Relaxed structures from a DFT study of these cases:
- an As dangling bond (backed by two Ga) with added H near the interface of Al2O3 on As-terminated GaAs(001)
- an As dangling bond (backed by two Ga) near the interface of Al2O3 on As-terminated GaAs(001)

They can include metastable forms and reference structures, such as a clean host or a free molecule. Learned potentials proposed many of the starting structures, and made any amorphous part.

A periodic cell (Al56As56Ga48H5O78, charge +1), relaxed in r2SCAN:
243
Lattice="11.3358 0 0 0 11.3358 0 -0.0883 -0.3394 31.3893" pbc="T T T"
As 9.613 3.464 0.039
As 3.624 3.529 0.267
As 1.12 6.539 0.271
As 7.535 7.3 0.305
As 0.864 0.395 0.374
H 0.055 5.481 0.508
As 10.315 10.02 0.553
As 4.846 10.144 0.73
As 6.552 0.582 0.918
Ga 8.579 5.282 1.381
Ga 11.146 2.506 1.603
Ga 5.365 2.669 1.741
Ga 2.699 5.274 1.685
Ga 0.029 8.068 1.811
Ga 5.887 8.164 1.858
Ga 2.744 11.007 1.875
Ga 8.567 10.941 2.07
As 7.066 3.969 2.983
As 1.289 3.852 3.13
As 4.228 6.738 3.051
As 9.832 6.677 3.123
As 4.109 1.157 3.275
As 9.927 1.159 3.294
As 1.431 9.482 3.254
As 7.139 9.518 3.431
Ga 5.662 5.327 4.47
Ga 2.656 2.527 4.638
Ga 8.407 2.595 4.551
Ga 11.267 5.298 4.553
Ga 2.859 8.068 4.616
Ga -0.012 10.967 4.63
Ga 5.589 10.999 4.621
Ga 8.542 8.041 4.713
As 4.162 3.972 5.943
As 7.074 1.075 5.979
As 9.854 3.921 6.028
As 1.393 6.681 6.007
As 7.014 6.684 6.045
As 4.206 9.554 6.038
As 1.355 1.05 6.082
As 9.929 9.545 6.059
Ga 5.316 2.227 7.132
Ga 8.524 5.383 7.44
Ga 0.027 8.139 7.441
Ga 11.261 2.481 7.455
Ga 2.79 5.319 7.484
Ga 5.636 8.156 7.452
Ga 2.77 10.945 7.473
Ga 8.478 10.972 7.453
H 6.284 3.326 8.233
As 4.186 1.043 8.893
As 9.876 1.06 8.884
As 1.361 3.891 8.868
As 4.216 6.758 8.879
As 9.924 6.773 8.875
As 1.386 9.536 8.898
As 7.062 9.565 8.865
As 7.259 4.122 9.121
Ga 2.788 2.512 10.303
Ga 11.302 5.323 10.296
Ga 2.81 8.157 10.333
Ga 8.494 8.17 10.301
Ga 5.684 11.005 10.294
Ga 11.298 10.956 10.297
Ga 8.53 2.437 10.394
Ga 5.613 5.445 10.394
As 1.392 1.04 11.676
As 4.227 3.944 11.706
As 9.866 3.964 11.748
As 1.387 6.712 11.722
As 4.237 9.619 11.693
As 9.873 9.57 11.742
As 7.074 1.064 11.768
As 7.1 6.792 11.777
Ga 11.273 2.453 13.037
Ga 5.686 2.579 13.12
Ga 11.265 8.092 13.124
Ga 5.681 8.257 13.114
Ga 2.833 11.016 13.147
Ga 2.802 5.321 13.177
Ga 8.494 10.979 13.232
Ga 8.451 5.345 13.272
As 1.369 3.778 14.447
As 9.955 1.098 14.545
As 4.257 1.2 14.485
As 4.292 6.824 14.503
As 1.384 9.501 14.46
As 7.038 9.562 14.642
As 7.035 3.901 14.689
As 9.912 6.743 14.681
Ga 11.232 5.045 15.914
Ga 2.834 8.191 15.928
Ga 0.116 10.981 15.908
Ga 5.662 11.159 15.917
Ga 2.803 2.505 16.003
Ga 5.491 5.327 16.034
Ga 8.536 2.438 16.085
Ga 8.541 8.235 16.145
As 1.92 6.079 17.009
As 9.58 10.163 17.149
As 3.709 10.211 17.156
As 1.855 0.62 17.393
As 3.703 4.359 17.443
As 7.037 1.051 17.544
As 10.135 3.591 17.497
As 7.056 6.693 17.505
H 5.944 2.144 17.705
H 1.433 6.318 18.422
Al 8.706 5.209 18.588
Al 10.04 9.845 19.419
Al 4.249 10.26 19.508
O 9.746 6.112 19.683
Al 6.401 7.394 19.727
O 10.905 8.331 19.95
O 5.073 8.73 20.016
O 5.319 0.288 20.092
O 8.192 4.336 20.145
O 8.407 10.133 20.117
O 2.241 7.492 20.227
O 2.578 10.311 20.17
Al 7.27 0.125 20.307
O 2.731 1.984 20.257
Al 1.483 0.569 20.414
O 5.481 3.247 20.416
O 5.135 6.255 20.447
Al 1.196 9.072 20.39
O 0.067 10.654 20.411
O 8.258 1.601 20.561
Al 4.447 1.794 20.574
O 0.263 1.961 20.602
O 0.361 4.629 20.613
Al 3.947 7.548 20.705
Al 7.248 3.069 20.811
O 2.849 4.682 20.8
Al 1.553 5.91 20.779
O 7.755 7.742 20.789
Al 1.54 3.266 20.932
Al 9.895 4.757 20.919
Al 9.603 7.42 20.912
Al 4.598 4.697 21.131
Al 9.989 1.661 21.283
Al 7.879 9.232 21.865
O 9.699 3.27 22.064
O 9.616 8.903 22.145
O 7.21 10.916 22.123
O 9.746 6.056 22.164
O 1.072 9.053 22.167
O 1.778 0.614 22.28
O 4.401 1.698 22.343
O 3.771 7.711 22.44
Al 10.943 10.124 22.386
O 10.149 0.404 22.496
O 1.331 6.367 22.5
O 7.013 2.908 22.589
O 4.854 4.531 22.849
O 1.489 3.439 22.877
O 4.157 10.24 22.938
Al 3.411 0.385 23.019
Al 2.077 7.909 23.017
O 6.689 8.516 23.163
Al 4.947 8.803 23.264
Al 5.451 2.607 23.442
Al 8.573 3.061 23.415
Al 1.351 1.796 23.564
Al 1.318 5.053 23.688
Al 7.517 0.224 23.754
Al 9.54 5.935 23.887
O 8.641 1.548 24.232
O 11.217 10.336 24.189
O 6.015 0.938 24.362
O 8.5 4.51 24.366
Al 10.053 0.41 24.529
O 2.745 1.125 24.495
O 8.757 7.388 24.454
O -0.03 1.806 24.603
Al 4.607 5.058 24.583
O 11.106 5.362 24.633
O 2.763 5.604 24.58
O 8.663 10.412 24.558
O 2.067 8.483 24.673
Al 6.746 7.66 24.815
O 4.95 3.319 24.944
O 4.933 8.232 24.935
O 6.291 5.928 25.021
Al 9.121 8.885 25.336
Al 0.786 9.52 25.4
Al 7.507 4.889 25.835
Al 3.495 8.993 25.805
O 4.252 10.589 25.946
Al 5.614 0.361 25.993
Al 2.858 0.541 26.182
O 7.575 8.515 26.261
O 10.733 8.746 26.287
Al -0.012 1.987 26.381
Al 2.732 6.029 26.368
O 1.911 10.347 26.407
O 10.309 0.519 26.5
O 4.149 5.037 26.486
Al 10.827 5.114 26.455
O 9.004 5.619 26.608
Al 4.732 3.383 26.719
O 4.463 1.512 26.834
O 1.711 1.87 26.818
O 6.993 0.052 26.924
O 10.625 3.468 26.964
O 6.56 3.828 26.956
O 1.133 5.613 26.957
O 3.17 7.676 26.965
Al 7.712 8.395 27.986
Al 11.118 8.68 28.101
Al 10.332 0.319 28.269
O 3.76 3.146 28.422
Al 8.843 5.651 28.386
O 7.426 6.728 28.489
Al 6.945 0.134 28.638
Al 1.729 2.359 28.563
O 9.408 8.596 28.616
Al 4.447 1.391 28.738
O 11.206 1.771 28.734
Al 6.82 3.564 28.727
O 10.552 5.508 28.696
O 1.042 7.617 28.681
O 0.19 10.337 28.665
Al 2.961 7.703 28.757
O 8.49 4.013 28.872
Al 1.047 5.735 28.89
O 5.145 -0.244 28.991
O 6.241 1.923 28.989
O 8.805 0.014 29.111
O 2.664 0.887 29.07
Al 10.548 3.538 29.057
O 1.072 3.895 29.146
O 2.91 5.895 29.077
O 7.11 9.528 29.225
O 4.846 7.783 29.287
O 5.665 4.85 29.393
O 2.946 9.424 29.373
Al 1.753 10.74 29.54
Al 3.906 4.486 29.622
Al 6.107 6.559 29.73
Al 4.764 9.54 29.726
Al 8.805 9.727 29.945
H 6.84 0.416 30.853

A periodic cell (Al56As56Ga48H5O78, charge +1), relaxed in r2SCAN:
243
Lattice="11.3358 0 0 0 11.3358 0 -0.0883 -0.3394 31.3893" pbc="T T T"
As 9.641 3.469 0.049
As 3.64 3.536 0.279
As 1.142 6.541 0.28
As 7.549 7.306 0.309
As 0.888 0.395 0.369
H 0.077 5.482 0.517
As 10.333 10.02 0.551
As 4.865 10.153 0.735
As 6.571 0.591 0.922
Ga 8.598 5.289 1.384
Ga 11.202 2.519 1.593
Ga 5.388 2.68 1.748
Ga 2.717 5.281 1.702
Ga 0.048 8.07 1.816
Ga 5.906 8.172 1.866
Ga 2.764 11.014 1.877
Ga 8.587 10.947 2.067
As 7.082 3.985 2.997
As 4.249 6.744 3.062
As 9.847 6.681 3.125
As 1.323 3.856 3.159
As 4.118 1.176 3.283
As 9.983 1.158 3.265
As 1.455 9.485 3.254
As 7.155 9.535 3.444
Ga 8.501 2.625 4.505
Ga 5.683 5.351 4.5
Ga 11.276 5.3 4.563
Ga 2.873 8.072 4.625
Ga 0.019 10.967 4.632
Ga 5.547 10.99 4.62
Ga 2.689 2.529 4.688
Ga 8.557 8.041 4.717
As 7.279 0.918 5.824
As 4.188 3.995 5.978
As 1.397 6.687 6.008
As 1.359 1.06 6.096
As 9.862 3.937 6.052
As 7.029 6.703 6.06
As 9.985 9.507 6.053
As 4.205 9.559 6.065
H 6.584 1.814 6.86
Ga 11.265 2.488 7.473
Ga 2.783 5.349 7.487
Ga 8.453 5.331 7.48
Ga 0.038 8.108 7.467
Ga 5.642 8.16 7.473
Ga 8.574 10.903 7.471
Ga 2.777 10.975 7.484
Ga 5.312 2.823 7.746
As 4.181 1.062 8.926
As 9.871 1.072 8.898
As 1.368 3.897 8.882
As 9.894 6.745 8.873
As 4.211 6.769 8.896
As 1.388 9.547 8.905
As 7.064 9.58 8.874
As 7.056 3.958 8.959
Ga 8.45 2.468 10.344
Ga 11.283 5.318 10.302
Ga 2.8 8.163 10.345
Ga 8.483 8.157 10.305
Ga 5.684 11.023 10.322
Ga 11.286 10.954 10.308
Ga 2.761 2.5 10.352
Ga 5.624 5.399 10.356
As 1.364 1.029 11.706
As 9.827 3.949 11.72
As 4.215 3.951 11.718
As 1.373 6.709 11.724
As 4.233 9.617 11.699
As 9.86 9.561 11.745
As 7.075 1.071 11.782
As 7.083 6.764 11.759
Ga 11.231 2.455 13.034
Ga 5.672 2.578 13.126
Ga 11.254 8.086 13.127
Ga 5.672 8.236 13.105
Ga 2.788 5.321 13.184
Ga 2.826 11.009 13.16
Ga 8.487 10.974 13.237
Ga 8.439 5.334 13.261
As 1.346 3.773 14.441
As 4.247 1.196 14.492
As 4.28 6.821 14.509
As 1.374 9.494 14.467
As 9.941 1.092 14.555
As 7.028 9.549 14.636
As 7.025 3.898 14.693
As 9.898 6.733 14.676
Ga 11.218 5.04 15.915
Ga 2.823 8.185 15.935
Ga 0.106 10.976 15.913
Ga 5.653 11.147 15.916
Ga 2.784 2.501 16
Ga 5.479 5.321 16.037
Ga 8.523 2.435 16.092
Ga 8.531 8.226 16.141
As 1.907 6.073 17.013
As 3.699 10.206 17.159
As 9.571 10.151 17.151
As 1.844 0.616 17.399
As 3.688 4.351 17.442
As 7.03 1.036 17.547
As 10.125 3.585 17.502
As 7.049 6.687 17.507
H 5.935 2.125 17.715
H 1.419 6.309 18.427
Al 8.702 5.208 18.591
Al 10.042 9.842 19.42
Al 4.25 10.259 19.51
O 9.747 6.111 19.683
Al 6.403 7.394 19.729
O 10.909 8.329 19.953
O 5.076 8.73 20.019
O 5.319 0.286 20.096
O 8.411 10.133 20.121
O 8.192 4.338 20.15
O 2.245 7.492 20.23
O 2.58 10.311 20.175
Al 7.272 0.124 20.304
O 2.734 1.984 20.259
Al 1.484 0.569 20.413
O 5.484 3.246 20.419
O 5.138 6.254 20.45
Al 1.199 9.071 20.393
O 0.067 10.653 20.413
O 8.26 1.601 20.562
Al 4.449 1.793 20.575
O 0.265 1.961 20.604
O 0.364 4.629 20.614
Al 3.95 7.548 20.707
Al 7.25 3.069 20.814
O 2.852 4.682 20.803
Al 1.556 5.91 20.779
O 7.758 7.742 20.791
Al 1.542 3.266 20.933
Al 9.897 4.756 20.919
Al 9.605 7.419 20.913
Al 4.601 4.696 21.133
Al 9.991 1.66 21.284
Al 7.883 9.233 21.863
O 9.703 3.27 22.065
O 9.619 8.902 22.148
O 7.213 10.917 22.123
O 9.751 6.056 22.165
O 1.075 9.053 22.169
O 1.781 0.613 22.281
O 4.405 1.698 22.346
O 3.776 7.711 22.442
Al 10.947 10.124 22.387
O 10.151 0.404 22.498
O 1.336 6.367 22.501
O 7.017 2.907 22.592
O 1.494 3.439 22.879
O 4.858 4.531 22.85
O 4.159 10.239 22.947
Al 3.414 0.384 23.02
Al 2.082 7.91 23.018
O 6.695 8.517 23.165
Al 4.952 8.803 23.265
Al 5.455 2.605 23.444
Al 8.578 3.061 23.416
Al 1.355 1.796 23.565
Al 1.325 5.054 23.688
Al 7.522 0.224 23.754
Al 9.547 5.935 23.887
O 8.645 1.549 24.235
O 11.221 10.336 24.191
O 6.02 0.937 24.364
O 8.507 4.51 24.368
Al 10.057 0.411 24.529
O 2.75 1.126 24.496
O 8.764 7.388 24.457
O -0.025 1.807 24.605
Al 4.614 5.058 24.584
O 11.113 5.362 24.635
O 2.77 5.604 24.582
O 8.668 10.413 24.561
O 2.074 8.483 24.675
Al 6.753 7.66 24.817
O 4.959 3.32 24.947
O 4.94 8.232 24.937
O 6.298 5.929 25.023
Al 9.129 8.886 25.337
Al 0.793 9.521 25.401
Al 7.515 4.891 25.836
Al 3.503 8.993 25.806
Al 5.621 0.361 25.995
O 4.259 10.59 25.952
Al 2.864 0.542 26.183
O 7.583 8.515 26.263
O 10.74 8.746 26.289
Al -0.004 1.988 26.381
Al 2.739 6.03 26.368
O 1.916 10.349 26.409
O 10.316 0.52 26.504
O 4.156 5.037 26.488
Al 10.835 5.114 26.456
O 9.013 5.618 26.611
Al 4.741 3.385 26.721
O 4.472 1.513 26.837
O 1.718 1.871 26.82
O 7 0.052 26.926
O 10.635 3.468 26.969
O 6.569 3.831 26.96
O 1.141 5.614 26.959
O 3.179 7.676 26.967
Al 7.721 8.395 27.988
Al 11.127 8.68 28.102
Al 10.342 0.32 28.272
O 3.771 3.148 28.427
Al 8.853 5.651 28.39
O 7.436 6.728 28.493
Al 6.956 0.135 28.64
Al 1.738 2.36 28.564
O 9.417 8.597 28.618
Al 4.458 1.392 28.738
O 11.216 1.772 28.741
Al 6.829 3.565 28.729
O 10.562 5.508 28.701
O 1.052 7.618 28.685
O 0.2 10.338 28.666
Al 2.972 7.703 28.759
O 8.499 4.013 28.878
Al 1.057 5.736 28.89
O 5.156 -0.242 28.996
O 6.251 1.925 28.992
O 8.814 0.013 29.114
O 2.675 0.888 29.069
Al 10.559 3.539 29.061
O 1.083 3.896 29.149
O 2.92 5.895 29.079
O 7.118 9.528 29.228
O 4.857 7.783 29.293
O 5.676 4.851 29.4
O 2.96 9.425 29.374
Al 1.765 10.739 29.536
Al 3.916 4.488 29.626
Al 6.118 6.561 29.735
Al 4.777 9.541 29.729
Al 8.814 9.726 29.948
H 6.851 0.435 30.858

A periodic cell (Al56As56Ga48H5O78, charge +1), relaxed in r2SCAN:
243
Lattice="11.3358 0 0 0 11.3358 0 -0.0883 -0.3394 31.3893" pbc="T T T"
As 9.61 3.476 0.038
As 3.626 3.537 0.268
As 1.113 6.544 0.265
As 7.531 7.314 0.308
As 0.864 0.409 0.372
H 0.047 5.489 0.51
As 10.316 10.033 0.55
As 4.847 10.165 0.728
As 6.555 0.601 0.912
Ga 8.57 5.291 1.383
Ga 11.147 2.525 1.603
Ga 5.37 2.686 1.745
Ga 2.696 5.286 1.681
Ga 0.029 8.081 1.805
Ga 5.888 8.191 1.863
Ga 2.748 11.029 1.876
Ga 8.568 10.957 2.065
As 7.066 3.982 2.995
As 4.226 6.757 3.04
As 1.294 3.864 3.13
As 9.829 6.692 3.115
As 1.431 9.498 3.248
As 4.114 1.177 3.278
As 9.93 1.173 3.289
As 7.133 9.556 3.435
Ga 5.642 5.342 4.47
Ga 11.267 5.311 4.541
Ga 2.674 2.551 4.646
Ga 8.402 2.584 4.559
Ga 2.86 8.086 4.608
Ga -0.008 10.984 4.625
Ga 5.595 11.047 4.647
Ga 8.542 8.071 4.693
As 4.176 3.975 5.947
As 7.047 1.129 6.017
As 9.859 3.926 6.017
As 1.382 6.699 5.992
As 7.015 6.712 6.02
As 4.208 9.575 6.03
As 1.364 1.065 6.076
As 9.927 9.563 6.053
Ga 5.524 2.498 7.336
Ga 11.284 2.509 7.444
Ga 2.796 5.339 7.443
Ga 8.51 5.379 7.41
Ga 0.014 8.141 7.431
Ga 5.633 8.172 7.435
Ga 8.452 10.987 7.424
Ga 2.802 10.985 7.47
As 6.814 4.12 8.666
As 9.921 1.025 8.857
As 4.23 1.091 8.86
As 1.392 3.895 8.857
As 4.182 6.796 8.861
As 9.908 6.757 8.861
As 1.399 9.543 8.872
As 7.065 9.568 8.857
H 7.546 3.129 9.58
Ga 2.805 2.486 10.291
Ga -0.016 5.321 10.258
Ga 5.561 5.434 10.329
Ga 2.793 8.173 10.325
Ga 8.487 8.157 10.287
Ga -0.01 10.92 10.293
Ga 5.664 11.005 10.261
Ga 8.77 2.191 10.62
As 1.396 1.029 11.671
As 4.226 3.935 11.696
As 1.385 6.704 11.713
As 7.087 6.744 11.725
As 9.872 9.549 11.735
As 4.241 9.614 11.685
As 7.055 1.006 11.809
As 9.886 3.983 11.751
Ga 11.288 2.438 13.045
Ga 5.687 2.586 13.124
Ga 11.265 8.076 13.118
Ga 5.683 8.221 13.081
Ga 2.837 11.005 13.142
Ga 2.805 5.312 13.166
Ga 8.424 5.339 13.269
Ga 8.504 10.927 13.263
As 1.374 3.773 14.448
As 9.957 1.082 14.546
As 4.261 1.189 14.478
As 4.292 6.814 14.494
As 1.385 9.49 14.454
As 7.028 9.517 14.642
As 7.035 3.892 14.697
As 9.905 6.728 14.67
Ga 11.227 5.034 15.911
Ga 2.835 8.183 15.92
Ga 0.12 10.965 15.909
Ga 5.662 11.139 15.908
Ga 2.807 2.492 16
Ga 5.485 5.322 16.034
Ga 8.539 2.423 16.089
Ga 8.541 8.213 16.15
As 1.916 6.074 17.002
As 9.581 10.145 17.146
As 3.709 10.2 17.154
As 1.858 0.611 17.39
As 3.697 4.351 17.439
As 7.036 1.032 17.536
As 10.134 3.582 17.498
As 7.051 6.68 17.509
H 5.942 2.125 17.69
H 1.434 6.32 18.414
Al 8.704 5.2 18.592
Al 10.036 9.84 19.421
Al 4.246 10.256 19.51
O 9.743 6.106 19.685
Al 6.397 7.389 19.731
O 10.901 8.326 19.952
O 5.069 8.725 20.017
O 5.318 0.285 20.092
O 8.19 4.33 20.146
O 8.404 10.129 20.116
O 2.237 7.486 20.228
O 2.575 10.307 20.17
Al 7.267 0.119 20.314
O 2.728 1.979 20.259
Al 1.479 0.565 20.421
O 5.478 3.243 20.416
O 5.131 6.251 20.448
Al 1.192 9.068 20.392
O 0.064 10.65 20.409
O 8.253 1.596 20.56
Al 4.443 1.79 20.576
O 0.259 1.957 20.604
O 0.358 4.625 20.615
Al 3.942 7.545 20.707
Al 7.244 3.065 20.814
O 2.846 4.678 20.801
Al 1.55 5.906 20.785
O 7.752 7.738 20.79
Al 1.536 3.262 20.936
Al 9.892 4.753 20.924
Al 9.6 7.416 20.915
Al 4.595 4.692 21.133
Al 9.985 1.657 21.285
Al 7.876 9.226 21.869
O 9.695 3.265 22.065
O 9.612 8.899 22.146
O 7.208 10.912 22.125
O 9.743 6.053 22.168
O 1.068 9.05 22.168
O 1.775 0.612 22.284
O 4.398 1.697 22.345
O 3.766 7.709 22.441
Al 10.939 10.12 22.391
O 10.145 0.399 22.496
O 1.326 6.364 22.504
O 7.01 2.904 22.59
O 4.851 4.528 22.849
O 1.485 3.438 22.88
O 4.156 10.24 22.93
Al 3.409 0.383 23.023
Al 2.073 7.907 23.021
O 6.684 8.513 23.162
Al 4.942 8.803 23.264
Al 5.448 2.605 23.444
Al 8.57 3.059 23.418
Al 1.348 1.795 23.569
Al 1.313 5.053 23.695
Al 7.514 0.221 23.757
Al 9.537 5.933 23.893
O 8.638 1.545 24.233
O 11.214 10.335 24.191
O 6.011 0.936 24.363
O 8.495 4.509 24.365
Al 10.05 0.408 24.534
O 2.743 1.125 24.497
O 8.753 7.389 24.453
O -0.034 1.805 24.605
Al 4.604 5.058 24.584
O 11.102 5.364 24.64
O 2.761 5.606 24.581
O 8.661 10.409 24.56
O 2.065 8.485 24.675
Al 6.742 7.66 24.817
O 4.947 3.319 24.946
O 4.93 8.234 24.936
O 6.287 5.928 25.019
Al 9.118 8.883 25.34
Al 0.783 9.52 25.404
Al 7.502 4.889 25.834
Al 3.493 8.996 25.807
O 4.249 10.592 25.945
Al 5.611 0.363 25.995
Al 2.854 0.544 26.186
O 7.57 8.515 26.262
O 10.729 8.745 26.289
Al -0.017 1.989 26.385
Al 2.732 6.031 26.371
O 1.908 10.35 26.409
O 10.305 0.518 26.501
O 4.149 5.039 26.485
Al 10.824 5.12 26.468
O 8.995 5.623 26.604
Al 4.729 3.385 26.721
O 4.459 1.514 26.835
O 1.708 1.874 26.818
O 6.991 0.054 26.923
O 10.618 3.469 26.964
O 6.557 3.829 26.957
O 1.135 5.613 26.957
O 3.169 7.678 26.967
Al 7.707 8.399 27.988
Al 11.114 8.682 28.105
Al 10.329 0.319 28.27
O 3.758 3.151 28.422
Al 8.837 5.657 28.383
O 7.421 6.733 28.49
Al 6.943 0.137 28.639
Al 1.725 2.363 28.563
O 9.403 8.601 28.617
Al 4.444 1.396 28.74
O 11.202 1.773 28.73
Al 6.817 3.568 28.728
O 10.55 5.515 28.675
O 1.041 7.62 28.68
O 0.188 10.34 28.665
Al 2.96 7.707 28.759
O 8.488 4.019 28.869
Al 1.046 5.739 28.892
O 5.141 -0.24 28.987
O 6.238 1.928 28.988
O 8.801 0.016 29.111
O 2.661 0.891 29.067
Al 10.541 3.54 29.055
O 1.065 3.898 29.145
O 2.909 5.898 29.076
O 7.104 9.533 29.225
O 4.843 7.788 29.289
O 5.665 4.855 29.394
O 2.943 9.429 29.373
Al 1.75 10.744 29.542
Al 3.905 4.491 29.624
Al 6.104 6.566 29.734
Al 4.761 9.546 29.727
Al 8.799 9.73 29.949
H 6.838 0.439 30.846

A periodic cell (Al56As56Ga48H5O78, charge +1), relaxed in r2SCAN:
243
Lattice="11.3358 0 0 0 11.3358 0 -0.0883 -0.3394 31.3893" pbc="T T T"
As 9.622 3.464 0.04
As 3.624 3.537 0.271
As 1.12 6.541 0.272
As 7.523 7.296 0.315
As 0.858 0.401 0.369
H 0.051 5.486 0.507
As 10.31 10.024 0.55
As 4.841 10.148 0.732
As 6.547 0.586 0.919
Ga 8.563 5.269 1.377
Ga 11.166 2.524 1.608
Ga 5.369 2.68 1.742
Ga 2.695 5.279 1.694
Ga 0.024 8.074 1.804
Ga 5.878 8.17 1.868
Ga 2.736 11.015 1.867
Ga 8.558 10.938 2.069
As 7.061 3.972 3.003
As 4.222 6.741 3.058
As 9.832 6.662 3.1
As 1.309 3.854 3.157
As 4.093 1.171 3.264
As 9.926 1.164 3.275
As 1.427 9.488 3.251
As 7.125 9.534 3.445
Ga 5.636 5.324 4.494
Ga 8.419 2.577 4.552
Ga 11.264 5.301 4.554
Ga 2.85 8.073 4.617
Ga -0.006 10.996 4.608
Ga 5.55 11.029 4.62
Ga 2.704 2.55 4.682
Ga 8.523 8.002 4.675
As 6.993 1.141 5.978
As 9.836 3.938 6.028
As 4.222 3.95 6.006
As 1.383 6.687 6.009
As 7.012 6.676 6.048
As 9.956 9.498 6.001
As 4.193 9.563 6.04
As 1.366 1.055 6.08
Ga 8.182 10.695 7.119
Ga -0.014 2.558 7.408
Ga 5.601 8.127 7.441
Ga 5.603 2.53 7.461
Ga 2.813 5.333 7.46
Ga 8.442 5.312 7.486
Ga 0.012 8.113 7.469
Ga 2.797 10.982 7.486
H 9.1 0.438 8.296
As 4.217 1.095 8.868
As 1.394 3.919 8.882
As 7.033 3.907 8.899
As 9.89 6.735 8.863
As 4.204 6.754 8.893
As 1.391 9.547 8.887
As 7.014 9.537 8.886
As 10.087 1.294 9.117
Ga 2.813 2.503 10.311
Ga 11.299 5.335 10.299
Ga 5.642 5.361 10.307
Ga 8.499 8.143 10.295
Ga 2.809 8.167 10.336
Ga 5.649 11.053 10.294
Ga 8.426 2.586 10.413
Ga 0.03 10.919 10.378
As 1.419 1.057 11.717
As 4.228 3.957 11.707
As 1.385 6.722 11.724
As 7.081 6.754 11.734
As 4.242 9.625 11.694
As 9.856 9.563 11.746
As 7.081 1.075 11.763
As 9.855 4.004 11.768
Ga 11.254 2.466 13.04
Ga 5.683 2.585 13.117
Ga 11.261 8.094 13.13
Ga 5.683 8.235 13.087
Ga 2.804 5.328 13.175
Ga 2.855 11.019 13.173
Ga 8.488 10.99 13.234
Ga 8.443 5.375 13.282
As 1.363 3.787 14.445
As 9.95 1.102 14.549
As 4.269 1.209 14.5
As 4.291 6.83 14.501
As 1.383 9.506 14.464
As 7.034 9.553 14.626
As 7.033 3.91 14.688
As 9.908 6.758 14.694
Ga 11.229 5.051 15.917
Ga 2.833 8.194 15.928
Ga 0.114 10.986 15.911
Ga 5.667 11.152 15.917
Ga 2.799 2.512 16.002
Ga 5.487 5.331 16.033
Ga 8.53 2.446 16.087
Ga 8.537 8.249 16.15
As 1.917 6.085 17.011
As 3.708 10.214 17.156
As 9.575 10.176 17.153
As 1.854 0.626 17.393
As 3.699 4.364 17.443
As 7.037 1.048 17.545
As 10.131 3.595 17.499
As 7.053 6.7 17.506
H 5.936 2.133 17.702
H 1.433 6.328 18.423
Al 8.702 5.215 18.589
Al 10.037 9.851 19.421
Al 4.246 10.264 19.51
O 9.744 6.117 19.684
Al 6.398 7.399 19.729
O 10.902 8.336 19.951
O 5.07 8.734 20.019
O 5.316 0.292 20.094
O 8.189 4.342 20.146
O 8.404 10.137 20.118
O 2.238 7.496 20.23
O 2.575 10.316 20.171
Al 7.268 0.129 20.307
O 2.729 1.989 20.259
Al 1.48 0.574 20.416
O 5.479 3.251 20.417
O 5.133 6.259 20.449
Al 1.193 9.076 20.392
O 0.064 10.659 20.413
O 8.255 1.606 20.562
Al 4.444 1.798 20.574
O 0.26 1.966 20.603
O 0.359 4.634 20.614
Al 3.944 7.552 20.707
Al 7.245 3.074 20.812
O 2.846 4.687 20.802
Al 1.55 5.914 20.782
O 7.753 7.747 20.791
Al 1.537 3.271 20.934
Al 9.892 4.761 20.92
Al 9.601 7.425 20.913
Al 4.596 4.701 21.132
Al 9.986 1.666 21.284
Al 7.877 9.237 21.866
O 9.696 3.275 22.065
O 9.613 8.908 22.146
O 7.208 10.921 22.123
O 9.744 6.061 22.166
O 1.069 9.058 22.168
O 1.776 0.618 22.281
O 4.398 1.703 22.344
O 3.769 7.715 22.442
Al 10.941 10.13 22.387
O 10.146 0.409 22.497
O 1.328 6.371 22.502
O 7.01 2.912 22.59
O 4.851 4.535 22.849
O 1.487 3.444 22.879
O 4.155 10.245 22.938
Al 3.409 0.389 23.02
Al 2.075 7.914 23.018
O 6.686 8.521 23.164
Al 4.944 8.808 23.264
Al 5.448 2.612 23.442
Al 8.571 3.066 23.416
Al 1.349 1.801 23.566
Al 1.315 5.058 23.691
Al 7.514 0.228 23.755
Al 9.538 5.939 23.889
O 8.638 1.553 24.234
O 11.215 10.342 24.19
O 6.012 0.942 24.363
O 8.497 4.514 24.366
Al 10.05 0.415 24.53
O 2.743 1.13 24.496
O 8.754 7.392 24.455
O -0.033 1.812 24.604
Al 4.604 5.062 24.584
O 11.102 5.367 24.636
O 2.761 5.608 24.582
O 8.661 10.416 24.56
O 2.066 8.489 24.674
Al 6.744 7.663 24.816
O 4.947 3.323 24.945
O 4.931 8.237 24.936
O 6.287 5.932 25.022
Al 9.118 8.889 25.337
Al 0.784 9.526 25.401
Al 7.504 4.893 25.835
Al 3.494 8.997 25.805
O 4.249 10.594 25.947
Al 5.611 0.365 25.993
Al 2.855 0.546 26.183
O 7.572 8.518 26.263
O 10.73 8.75 26.286
Al -0.014 1.992 26.382
Al 2.73 6.033 26.369
O 1.907 10.353 26.41
O 10.307 0.523 26.5
O 4.146 5.04 26.488
Al 10.823 5.119 26.46
O 8.998 5.622 26.61
Al 4.729 3.387 26.719
O 4.461 1.516 26.836
O 1.71 1.876 26.818
O 6.989 0.056 26.925
O 10.621 3.472 26.967
O 6.557 3.831 26.957
O 1.132 5.616 26.957
O 3.168 7.68 26.966
Al 7.708 8.398 27.987
Al 11.115 8.683 28.1
Al 10.331 0.323 28.268
O 3.754 3.15 28.424
Al 8.839 5.655 28.388
O 7.423 6.733 28.494
Al 6.943 0.137 28.639
Al 1.731 2.366 28.562
O 9.406 8.6 28.615
Al 4.445 1.394 28.739
O 11.206 1.775 28.733
Al 6.816 3.568 28.728
O 10.55 5.512 28.69
O 1.04 7.621 28.681
O 0.187 10.341 28.664
Al 2.959 7.707 28.757
O 8.486 4.018 28.876
Al 1.045 5.739 28.889
O 5.142 -0.241 28.992
O 6.237 1.928 28.991
O 8.803 0.02 29.109
O 2.662 0.89 29.069
Al 10.547 3.54 29.056
O 1.07 3.899 29.146
O 2.908 5.899 29.077
O 7.109 9.533 29.226
O 4.843 7.788 29.288
O 5.662 4.854 29.393
O 2.943 9.428 29.372
Al 1.749 10.744 29.538
Al 3.902 4.491 29.624
Al 6.102 6.563 29.733
Al 4.758 9.544 29.728
Al 8.804 9.734 29.941
H 6.841 0.414 30.855
